Relaxed structures: P-3m1 CaZn2P2(0001) on F-43m GaAs(111)A

4 cells of CaZn2P2(0001) on 4 of GaAs(111)A, with [2-1-10] along [10-1]; the film is strained by −0.2% and −0.2% in the plane and +0.2% along its normal. The learned potential PET-MAD placed the film on the substrate, for up to three pairs of terminations. DFT then relaxed up to 6 Å on each side of the interface, with the rest of the substrate held and the rest of the film rigid, and the same atoms of each slab alone.

The interface (28 As, 16 Ca, 28 Ga, 32 P and 32 Zn atoms), relaxed in r2SCAN+rVV10:
136
Lattice="7.9899 0 0 3.9949 6.9194 0 0 0 64" pbc="T T F"
Ga 7.99 0.002 7.76
As 4 2.304 8.627
As 5.91 5.815 9.041
As 10.081 5.816 9.047
As 7.991 2.205 9.05
Ga 3.998 0.146 9.709
Ga 2.131 3.383 9.703
Ga 5.864 3.388 9.708
Ga 0.01 0 10.269
As 5.997 3.462 12.236
As 9.984 3.462 12.232
As 7.992 6.913 12.236
As 0.001 0.001 12.571
Ga 1.998 1.153 13.124
Ga 5.992 1.153 13.124
Ga 3.995 4.613 13.124
Ga 7.99 4.613 13.124
As 1.998 1.153 15.571
As 5.992 1.153 15.571
As 3.995 4.613 15.571
As 7.99 4.613 15.571
Ga 3.995 2.307 16.386
Ga 7.99 2.307 16.386
Ga 5.992 5.766 16.386
Ga 9.987 5.766 16.386
As 3.995 2.307 18.833
As 7.99 2.307 18.833
As 5.992 5.766 18.833
As 9.987 5.766 18.833
Ga 0 0 19.648
Ga 3.995 0 19.648
Ga 1.998 3.46 19.648
Ga 5.992 3.46 19.648
As 0 0 22.095
As 3.995 0 22.095
As 1.998 3.46 22.095
As 5.992 3.46 22.095
Ga 1.998 1.153 22.91
Ga 5.992 1.153 22.91
Ga 3.995 4.613 22.91
Ga 7.99 4.613 22.91
As 1.984 1.162 25.349
As 6.009 1.165 25.348
As 3.999 4.624 25.347
As 7.995 4.635 25.379
Ga 3.997 2.308 26.112
Ga 7.993 2.328 26.198
Ga 5.985 5.783 26.185
Ga 10.005 5.786 26.185
As 7.985 1.913 28.624
As 3.982 2.191 28.569
As 5.788 5.746 28.631
As 10.25 5.801 28.633
Ga 6.119 3.401 29.11
Ga 9.853 3.439 29.099
Ga 8.007 6.67 29.095
Zn 8.018 2.265 31.223
Zn 5.897 5.902 31.188
Zn 10.136 5.902 31.193
Zn 4.015 2.36 31.272
P 4.016 0.035 31.728
P 6.026 3.535 31.721
P 9.997 3.536 31.731
P 8.014 0.077 32.025
Ca 2.027 1.213 33.644
Ca 6.016 1.214 33.641
Ca 4.022 4.678 33.638
Ca 8.017 4.677 33.587
P 4.027 2.371 35.408
P 8.021 2.377 35.414
P 6.03 5.825 35.413
P 10.013 5.825 35.414
Zn 4.023 0.061 36.114
Zn 8.018 0.061 36.114
Zn 6.021 3.521 36.114
Zn 10.016 3.521 36.114
Zn 4.023 2.368 37.927
Zn 8.018 2.368 37.927
Zn 6.021 5.827 37.927
Zn 10.016 5.827 37.927
P 4.023 0.061 38.633
P 8.018 0.061 38.633
P 6.021 3.521 38.633
P 10.016 3.521 38.633
Ca 2.026 1.214 40.424
Ca 6.021 1.214 40.424
Ca 4.023 4.674 40.424
Ca 8.018 4.674 40.424
P 4.023 2.368 42.215
P 8.018 2.368 42.215
P 6.021 5.827 42.215
P 10.016 5.827 42.215
Zn 4.023 0.061 42.921
Zn 8.018 0.061 42.921
Zn 6.021 3.521 42.921
Zn 10.016 3.521 42.921
Zn 4.023 2.368 44.733
Zn 8.018 2.368 44.733
Zn 6.021 5.827 44.733
Zn 10.016 5.827 44.733
P 4.023 0.061 45.44
P 8.018 0.061 45.44
P 6.021 3.521 45.44
P 10.016 3.521 45.44
Ca 2.026 1.214 47.231
Ca 6.021 1.214 47.231
Ca 4.023 4.674 47.231
Ca 8.018 4.674 47.231
P 4.023 2.368 49.022
P 8.018 2.368 49.022
P 6.021 5.827 49.022
P 10.016 5.827 49.022
Zn 4.023 0.061 49.728
Zn 8.018 0.061 49.728
Zn 6.021 3.521 49.728
Zn 10.016 3.521 49.728
Zn 4.023 2.368 51.54
Zn 8.018 2.368 51.54
Zn 6.021 5.827 51.54
Zn 10.016 5.827 51.54
P 4.023 0.062 52.236
P 8.018 0.062 52.236
P 6.021 3.521 52.236
P 10.015 3.521 52.236
Ca 2.025 1.215 54.009
Ca 6.02 1.215 54.009
Ca 4.022 4.674 54.009
Ca 8.017 4.674 54.009
P 4.021 2.368 55.923
P 8.016 2.368 55.923
P 6.018 5.827 55.923
P 10.013 5.827 55.923
Zn 4.022 0.06 56.282
Zn 8.017 0.06 56.282
Zn 6.019 3.52 56.282
Zn 10.014 3.52 56.282

The strained slab of P-3m1 CaZn2P2(0001) alone (16 Ca, 32 P and 32 Zn atoms), relaxed in r2SCAN+rVV10:
80
Lattice="7.9899 0 0 3.9949 6.9194 0 0 0 38.4" pbc="T T F"
Zn 4.031 2.363 6.741
Zn 8.026 2.363 6.741
Zn 6.028 5.822 6.741
Zn 10.024 5.823 6.741
P 0.034 0.055 7.094
P 4.028 0.055 7.094
P 2.031 3.514 7.094
P 6.026 3.514 7.094
Ca 2.035 1.21 9
Ca 6.03 1.21 9
Ca 4.032 4.67 9
Ca 8.027 4.67 9
P 4.036 2.365 10.788
P 8.031 2.366 10.788
P 6.034 5.825 10.788
P 10.028 5.825 10.788
Zn 0.038 0.057 11.488
Zn 4.033 0.057 11.488
Zn 2.036 3.517 11.488
Zn 6.03 3.517 11.488
Zn 4.033 2.363 13.3
Zn 8.028 2.363 13.3
Zn 6.03 5.823 13.3
Zn 10.026 5.823 13.3
P 0.038 0.057 14.007
P 4.033 0.057 14.007
P 2.036 3.517 14.007
P 6.03 3.517 14.007
Ca 2.036 1.21 15.798
Ca 6.031 1.21 15.798
Ca 4.033 4.67 15.798
Ca 8.028 4.67 15.798
P 4.033 2.363 17.589
P 8.028 2.363 17.589
P 6.03 5.823 17.589
P 10.026 5.823 17.589
Zn 0.038 0.057 18.295
Zn 4.033 0.057 18.295
Zn 2.036 3.517 18.295
Zn 6.03 3.517 18.295
Zn 4.033 2.363 20.107
Zn 8.028 2.363 20.107
Zn 6.03 5.823 20.107
Zn 10.026 5.823 20.107
P 0.038 0.057 20.814
P 4.033 0.057 20.814
P 2.036 3.517 20.814
P 6.03 3.517 20.814
Ca 2.036 1.21 22.604
Ca 6.031 1.21 22.604
Ca 4.033 4.67 22.604
Ca 8.028 4.67 22.604
P 4.033 2.363 24.395
P 8.028 2.363 24.395
P 6.03 5.823 24.395
P 10.026 5.823 24.395
Zn 0.038 0.057 25.102
Zn 4.033 0.057 25.102
Zn 2.036 3.517 25.102
Zn 6.03 3.517 25.102
Zn 4.033 2.363 26.914
Zn 8.028 2.363 26.914
Zn 6.03 5.823 26.914
Zn 10.026 5.823 26.914
P 0.038 0.058 27.61
P 4.033 0.058 27.61
P 2.035 3.517 27.61
P 6.03 3.517 27.61
Ca 2.035 1.21 29.383
Ca 6.03 1.21 29.383
Ca 4.032 4.67 29.383
Ca 8.027 4.67 29.383
P 4.031 2.363 31.297
P 8.025 2.363 31.297
P 6.028 5.823 31.297
P 10.023 5.823 31.297
Zn 0.037 0.056 31.656
Zn 4.032 0.056 31.656
Zn 2.034 3.516 31.656
Zn 6.029 3.516 31.656

The interface (28 As, 16 Ca, 28 Ga, 32 P and 32 Zn atoms), relaxed in r2SCAN+rVV10:
136
Lattice="7.9899 0 0 3.9949 6.9194 0 0 0 64" pbc="T T F"
As 4.051 2.331 7.514
As 7.944 2.33 7.516
As 5.997 5.704 7.511
Ga 0.418 0.232 8.612
Ga 3.59 0.231 8.609
Ga 2.004 2.982 8.609
Ga 5.997 3.459 8.591
As 5.994 3.458 11.044
As 9.989 3.481 11.019
As 8.008 6.909 11.022
As 11.969 6.908 11.022
Ga 1.998 1.155 11.847
Ga 5.993 1.17 11.843
Ga 4.011 4.605 11.843
Ga 7.975 4.605 11.843
As 1.998 1.153 14.3
As 5.992 1.153 14.3
As 3.995 4.613 14.3
As 7.99 4.613 14.3
Ga 3.995 2.307 15.116
Ga 7.99 2.307 15.116
Ga 5.992 5.766 15.116
Ga 9.987 5.766 15.116
As 3.995 2.307 17.562
As 7.99 2.307 17.562
As 5.992 5.766 17.562
As 9.987 5.766 17.562
Ga 0 0 18.378
Ga 3.995 0 18.378
Ga 1.998 3.46 18.378
Ga 5.992 3.46 18.378
As 0 0 20.824
As 3.995 0 20.824
As 1.998 3.46 20.824
As 5.992 3.46 20.824
Ga 1.998 1.153 21.64
Ga 5.992 1.153 21.64
Ga 3.995 4.613 21.64
Ga 7.99 4.613 21.64
As 1.998 1.153 24.086
As 5.992 1.153 24.086
As 3.995 4.613 24.086
As 7.99 4.613 24.086
Ga 5.998 5.766 24.837
Ga 7.991 2.302 24.931
Ga 9.973 5.767 24.872
Ga 4.015 2.323 24.993
As 5.905 5.8 27.249
As 9.876 5.788 27.33
As 7.83 2.403 27.39
As 4.271 2.559 27.563
Ga 3.858 0.192 27.665
Ga 2.003 3.373 27.806
Ga 7.882 0.08 28.045
Ga 6.464 3.999 28.973
As 4.515 5.91 30.075
Zn 7.567 3.967 31.251
Zn 1.854 0.57 31.366
Zn 3.647 3.914 31.439
Zn 5.612 0.541 31.702
P 9.604 2.844 31.751
P 7.69 6.235 32.036
P 5.625 2.817 32.086
P 11.612 6.329 32.223
Ca 3.617 1.667 33.867
Ca 7.679 1.753 33.856
Ca 5.681 5.118 33.868
Ca 9.608 5.064 33.862
P 5.657 0.511 35.641
P 1.651 0.516 35.656
P 3.652 3.975 35.653
P 7.647 3.978 35.668
Zn 1.66 2.823 36.354
Zn 5.655 2.823 36.354
Zn 3.658 6.283 36.354
Zn 7.652 6.283 36.354
Zn 1.66 0.516 38.166
Zn 5.655 0.516 38.166
Zn 3.658 3.976 38.166
Zn 7.652 3.976 38.166
P 1.66 2.823 38.873
P 5.655 2.823 38.873
P 3.658 6.283 38.873
P 7.652 6.283 38.873
Ca 3.658 1.67 40.663
Ca 7.652 1.67 40.663
Ca 5.655 5.13 40.663
Ca 9.65 5.13 40.663
P 1.66 0.516 42.454
P 5.655 0.516 42.454
P 3.658 3.976 42.454
P 7.652 3.976 42.454
Zn 1.66 2.823 43.161
Zn 5.655 2.823 43.161
Zn 3.658 6.283 43.161
Zn 7.652 6.283 43.161
Zn 1.66 0.516 44.973
Zn 5.655 0.516 44.973
Zn 3.658 3.976 44.973
Zn 7.652 3.976 44.973
P 1.66 2.823 45.679
P 5.655 2.823 45.679
P 3.658 6.283 45.679
P 7.652 6.283 45.679
Ca 3.658 1.67 47.47
Ca 7.652 1.67 47.47
Ca 5.655 5.13 47.47
Ca 9.65 5.13 47.47
P 1.66 0.516 49.261
P 5.655 0.516 49.261
P 3.658 3.976 49.261
P 7.652 3.976 49.261
Zn 1.66 2.823 49.967
Zn 5.655 2.823 49.967
Zn 3.658 6.283 49.967
Zn 7.652 6.283 49.967
Zn 1.66 0.516 51.78
Zn 5.655 0.516 51.78
Zn 3.658 3.976 51.78
Zn 7.652 3.976 51.78
P 1.66 2.822 52.476
P 5.655 2.822 52.476
P 3.657 6.282 52.476
P 7.652 6.282 52.476
Ca 3.657 1.669 54.249
Ca 7.652 1.669 54.249
Ca 5.654 5.129 54.249
Ca 9.649 5.129 54.249
P 1.658 0.516 56.163
P 5.652 0.516 56.163
P 3.655 3.976 56.163
P 7.65 3.976 56.163
Zn 1.659 2.824 56.522
Zn 5.654 2.824 56.522
Zn 3.656 6.284 56.522
Zn 7.651 6.284 56.522
